Relaxed structures: P21/c Ba2Bi2O5(10-1) on Fm-3m PbSe(111)

1 cell of Ba2Bi2O5(10-1) on 4 of PbSe(111), with [010] along [11-2]; the film is strained by +0.8% and −0.2% in the plane and +0.0% along its normal. The learned potential PET-MAD placed the film on the substrate, for up to three pairs of terminations. DFT then relaxed up to 6 Å on each side of the interface, with the rest of the substrate held and the rest of the film rigid, and the same atoms of each slab alone.

The interface (16 Ba, 16 Bi, 40 O, 28 Pb and 28 Se atoms), relaxed in r2SCAN+rVV10:
128
Lattice="-6.5178 -3.763 0 4.3452 -7.5261 0 0 0 60.48" pbc="T T F"
Pb -0.104 -5.079 7.822
Pb -2.277 -1.316 7.822
Se 2.083 -6.323 9.198
Se -0.09 -2.56 9.198
Se 0.064 -9.99 9.317
Se -2.109 -6.227 9.317
Pb -0.058 -7.554 10.997
Pb -2.231 -3.79 10.997
Pb 2.162 -3.776 11.134
Pb -0.011 -0.013 11.134
Se -2.224 -8.81 12.823
Se -4.397 -5.048 12.823
Se 2.226 -8.747 12.89
Se 0.054 -4.984 12.89
Pb -2.173 -6.272 14.633
Pb 2.173 -6.272 14.633
Pb -4.345 -2.509 14.633
Pb 0 -2.509 14.633
Se 0 -7.526 16.407
Se -2.173 -3.763 16.407
Se 2.173 -3.763 16.407
Se 0 0 16.407
Pb -2.173 -8.78 18.18
Pb -4.345 -5.017 18.18
Pb 0 -5.017 18.18
Pb -2.173 -1.254 18.18
Se -2.173 -6.272 19.954
Se 2.173 -6.272 19.954
Se -4.345 -2.509 19.954
Se 0 -2.509 19.954
Pb 0 -7.526 21.728
Pb -2.173 -3.763 21.728
Pb 2.173 -3.763 21.728
Pb 0 0 21.728
Se -2.173 -8.78 23.502
Se -4.345 -5.017 23.502
Se 0 -5.017 23.502
Se -2.173 -1.254 23.502
Pb -2.173 -6.272 25.276
Pb 2.173 -6.272 25.276
Pb -4.345 -2.509 25.276
Pb 0 -2.509 25.276
Se 0.006 -7.56 27.023
Se -4.315 -7.511 27.065
Se 4.328 -7.501 27.06
Se -2.186 -3.781 27.061
Pb -2.119 -8.775 28.707
Pb -4.373 -4.999 28.825
Pb 0.096 -5.029 28.887
Pb -2.134 -1.283 28.895
Se -2.187 -6.196 30.547
Se 2.312 -6.27 30.591
Se -0.023 -2.625 30.597
Se -0.03 -9.999 30.693
Pb -2.302 -3.767 31.93
Pb 0.515 -7.262 32.449
Ba -3.441 -7.888 33.047
Bi -0.366 -0.955 33.534
O -2.539 -10.208 33.83
O 0.941 -5.277 33.938
O 1.806 -8.483 33.959
O -4.441 -4.978 34.107
Ba -0.274 -9.849 34.917
O -1.327 -6.964 34.905
Bi -0.867 -4.928 34.863
O -0.187 -1.306 35.803
Ba 2.107 -6.702 35.954
Bi -4.689 -5.77 36.047
O -2.311 -9.245 36.657
O 0.039 -4.806 36.783
O -3.863 -4.082 36.957
Bi -1.641 -7.424 37.287
O 0.288 -8.269 37.487
Ba -1.73 -2.655 37.588
Ba -1.389 -10.71 38.626
O 1.034 -2.404 38.566
Bi 1.038 -4.462 38.853
O 2.814 -7.969 38.989
O -2.271 -8.028 39.335
O -0.844 -4.33 39.684
Bi 0.931 -7.841 39.82
Ba -3.151 -5.399 40.053
O -3.471 -2.396 40.094
O 1.766 -3.925 41.115
Ba -0.684 -2.141 41.166
Bi -2.928 -8.692 41.391
O -5.131 -4.434 41.532
O 1.819 -7.601 41.877
O -2.093 -6.995 42.224
Bi -4.29 -2.741 42.367
Ba -0.017 -5.534 42.59
O -2.471 -3.752 42.638
Ba -4.071 -6.032 43.7
O 2.775 -5.28 43.653
Bi 2.713 -7.363 43.932
O 0.144 -3.344 44.068
O -4.942 -3.403 44.414
O 0.831 -7.231 44.763
Bi -1.739 -3.216 44.899
Ba -1.476 -8.3 45.132
O -1.796 -5.297 45.173
O 3.441 -6.826 46.194
Ba 0.991 -5.042 46.245
Bi -5.599 -4.067 46.47
O -3.456 -7.335 46.611
O -0.851 -2.976 46.956
O -0.418 -9.896 47.303
Bi -2.615 -5.642 47.446
Ba 1.658 -8.435 47.669
O -0.796 -6.653 47.717
O 0.131 -0.613 48.748
Ba -2.364 -8.934 48.773
Bi 0.044 -2.688 49.031
O 1.817 -6.196 49.182
O -3.383 -6.45 49.506
O -1.836 -2.512 49.859
Bi -0.075 -5.957 50.003
O -0.201 -8.052 50.313
Ba -4.149 -3.621 50.349
Ba 2.739 -7.651 51.312
O 0.745 -2.337 51.33
Bi -3.849 -6.912 51.515
O -1.751 -9.932 51.57
O 0.553 -5.94 52.032
O -2.978 -5.183 52.126
Bi -0.575 -8.426 52.43
O -3.145 -1.926 52.544
Ba -1.148 -3.722 52.641

The strained slab of P21/c Ba2Bi2O5(10-1) alone (16 Ba, 16 Bi and 40 O atoms), relaxed in r2SCAN+rVV10:
72
Lattice="-6.5178 -3.763 0 4.3452 -7.5261 0 0 0 32" pbc="T T F"
Ba -3.011 -7.922 6.534
O -2.453 -10.523 6.599
Bi -0.272 -1.288 6.725
O 1.297 -4.976 7.011
O -4.085 -5.324 7.138
Bi -0.631 -4.909 7.643
O -2.166 -1.573 7.579
O -0.842 -6.983 7.816
Ba -0.125 -10.1 7.858
Ba 2.078 -6.797 8.801
O 0.226 -1.138 8.847
Bi -4.438 -5.88 9.149
O -2.33 -9.092 9.284
O 0.03 -4.698 9.631
O -3.666 -4.145 9.986
Bi -1.518 -7.398 10.134
O 0.312 -8.388 10.382
Ba -1.632 -2.599 10.376
Ba -1.345 -10.684 11.44
O 1.086 -2.382 11.486
Bi 1.087 -4.45 11.703
O 2.862 -7.957 11.838
O -2.223 -8.016 12.185
O -0.796 -4.318 12.534
Bi 0.979 -7.828 12.669
Ba -3.103 -5.387 12.903
O -3.422 -2.384 12.944
O 1.814 -3.912 13.965
Ba -0.635 -2.129 14.016
Bi -2.88 -8.68 14.24
O -5.083 -4.422 14.382
O 1.867 -7.589 14.727
O -2.045 -6.983 15.073
Bi -4.242 -2.729 15.216
Ba 0.031 -5.521 15.44
O -2.423 -3.74 15.488
Ba -4.023 -6.019 16.549
O 2.824 -5.268 16.502
Bi 2.762 -7.351 16.782
O 0.192 -3.332 16.917
O -4.893 -3.391 17.264
O 0.879 -7.219 17.613
Bi -1.691 -3.203 17.748
Ba -1.428 -8.288 17.982
O -1.748 -5.285 18.023
O 3.489 -6.813 19.044
Ba 1.039 -5.03 19.095
Bi -5.55 -4.055 19.319
O -3.408 -7.323 19.461
O -0.803 -2.964 19.806
O -0.37 -9.884 20.152
Bi -2.567 -5.63 20.296
Ba 1.706 -8.422 20.518
O -0.748 -6.641 20.567
Ba -2.315 -8.921 21.623
O 0.179 -0.6 21.598
Bi 0.092 -2.676 21.88
O 1.865 -6.183 22.031
O -3.334 -6.438 22.356
O -1.787 -2.5 22.709
Bi -0.027 -5.944 22.853
O -0.152 -8.04 23.162
Ba -4.1 -3.609 23.198
Ba 2.788 -7.639 24.162
O 0.793 -2.324 24.179
O -1.703 -9.919 24.42
Bi -3.8 -6.9 24.364
O 0.602 -5.927 24.882
O -2.93 -5.171 24.975
Bi -0.526 -8.414 25.28
O -3.096 -1.914 25.394
Ba -1.1 -3.71 25.49
